Relaxed structures: P21/c La2SiO5(010) on Cmce P(010)

2 cells of La2SiO5(010) on 8 of P(010), with [100] along [001]; the film is strained by −0.9% and −3.5% in the plane and +3.6% along its normal. The learned potential PET-MAD placed the film on the substrate, for up to three pairs of terminations. DFT then relaxed up to 6 Å on each side of the interface, with the rest of the substrate held and the rest of the film rigid, and the same atoms of each slab alone.

The strained slab of P21/c La2SiO5(010) alone (40 La, 100 O and 20 Si atoms), relaxed in r2SCAN+rVV10:
160
Lattice="0 8.9673 0 -13.1486 -4.4837 0 0 0 33.6" pbc="T T F"
O -10.002 -0.802 7.2
O -3.427 5.923 7.2
O -2.644 -0.547 8.025
O -9.218 1.695 8.025
O -12.617 -4.109 8.069
La -11.79 -1.982 8.145
O -6.043 2.617 8.069
La -5.216 4.743 8.145
La -4.308 1.113 8.204
La -10.883 3.355 8.204
Si -9.58 0.161 8.399
Si -3.005 6.886 8.399
O -3.436 3.308 8.514
O -10.01 5.55 8.514
O -0.795 3.261 8.89
O -7.37 5.503 8.89
O -10.913 0.108 9.404
O -4.339 6.833 9.404
O -8.358 -0.261 9.453
O -1.784 6.465 9.453
Si -2.251 3.072 9.594
Si -8.825 5.314 9.594
La -0.874 -0.216 9.859
La -7.448 2.026 9.859
O -5.533 0.502 10.005
O -2.59 1.521 10.034
O -12.107 2.743 10.005
O -9.165 3.763 10.034
La -6.546 -1.681 10.396
La -13.121 0.561 10.396
O -8.857 -2.734 10.919
O -2.282 3.991 10.919
O -12.094 -1.635 11.041
O -5.52 5.091 11.041
La -9.792 -0.564 11.632
La -3.218 6.161 11.632
O -12.528 -4.097 11.901
O -2.267 -0.639 11.893
O -8.842 1.603 11.893
O -5.954 2.629 11.901
La -4.078 0.984 11.953
La -10.652 3.226 11.953
Si -12.193 -2.571 12.348
Si -5.619 4.154 12.348
O -4.991 -1.315 12.356
O -11.565 0.927 12.356
O -7.542 -1.127 12.661
O -0.967 5.599 12.661
O -10.795 -2.393 13.191
O -4.221 4.332 13.191
Si -6.131 -0.997 13.48
Si -12.705 1.245 13.48
O -0.194 2.257 13.48
O -6.768 4.499 13.48
La -1.085 -0.022 13.892
O -5.823 0.542 13.914
O -2.918 1.574 13.919
La -7.659 2.22 13.892
O -12.398 2.784 13.914
O -9.493 3.815 13.919
La -1.983 3.758 14.173
La -8.557 6 14.173
O -6.182 -1.949 14.77
O -12.756 0.293 14.77
O -9.47 -0.827 14.947
O -2.896 5.899 14.947
La -11.844 -1.846 15.544
La -5.27 4.879 15.544
O -12.779 -4.032 15.798
O -2.537 -0.578 15.804
La -4.372 1.099 15.825
O -9.111 1.664 15.804
O -6.205 2.693 15.798
La -10.946 3.34 15.825
O -10.055 -3.346 16.237
Si -9.418 0.124 16.237
O -3.48 3.38 16.237
Si -2.844 6.85 16.237
O -0.933 3.21 16.526
O -7.507 5.452 16.526
O -10.817 -0.026 17.077
O -4.242 6.699 17.077
O -8.269 -0.194 17.365
Si -2.331 3.06 17.365
Si -8.906 5.302 17.365
O -1.695 6.531 17.365
La -0.801 -0.156 17.776
O -5.544 0.492 17.803
O -2.638 1.52 17.797
La -7.375 2.086 17.776
O -12.118 2.734 17.803
O -9.213 3.762 17.797
La -6.48 -1.693 18.057
La -13.055 0.548 18.057
O -8.854 -2.715 18.656
O -2.28 4.01 18.656
O -12.141 -1.595 18.829
O -5.567 5.131 18.829
La -9.767 -0.574 19.429
La -3.193 6.152 19.429
O -12.5 -4.084 19.688
O -2.258 -0.629 19.682
La -4.088 0.966 19.71
O -8.832 1.613 19.682
O -5.926 2.641 19.688
La -10.662 3.208 19.71
Si -12.193 -2.544 20.12
O -4.983 -1.316 20.119
O -11.557 0.925 20.119
Si -5.619 4.181 20.12
O -7.53 -1.146 20.41
O -0.956 5.58 20.41
O -10.787 -2.413 20.935
O -4.213 4.312 20.935
Si -6.132 -0.968 21.249
Si -12.706 1.274 21.249
O -0.186 2.26 21.238
O -6.76 4.502 21.238
La -1.107 -0.044 21.65
La -7.682 2.198 21.65
O -5.791 0.555 21.685
O -2.917 1.587 21.709
O -12.366 2.797 21.685
O -9.492 3.829 21.709
La -1.968 3.743 21.963
La -8.542 5.985 21.963
O -6.221 -1.902 22.555
O -12.796 0.34 22.555
O -9.451 -0.817 22.7
O -2.877 5.909 22.7
La -11.78 -1.871 23.212
La -5.206 4.855 23.212
O -12.808 -4.047 23.601
O -2.574 -0.582 23.579
O -9.148 1.66 23.579
O -6.234 2.679 23.601
La -4.305 1.143 23.752
La -10.879 3.385 23.752
Si -9.495 0.11 24.019
Si -2.921 6.835 24.019
O -9.974 -3.283 24.142
O -3.4 3.442 24.142
O -0.849 3.079 24.175
O -7.423 5.321 24.175
O -10.956 -0.073 24.705
O -4.382 6.652 24.705
O -8.317 -0.115 25.106
O -1.743 6.611 25.106
Si -2.177 3.025 25.19
Si -8.752 5.267 25.19
La -6.541 -1.559 25.416
La -0.851 -0.165 25.426
La -13.116 0.682 25.416
La -7.425 2.076 25.426
O -5.705 0.576 25.545
O -12.279 2.818 25.545
O -2.534 1.492 25.558
O -9.108 3.733 25.558
O -8.317 -2.742 26.384
O -1.742 3.984 26.384
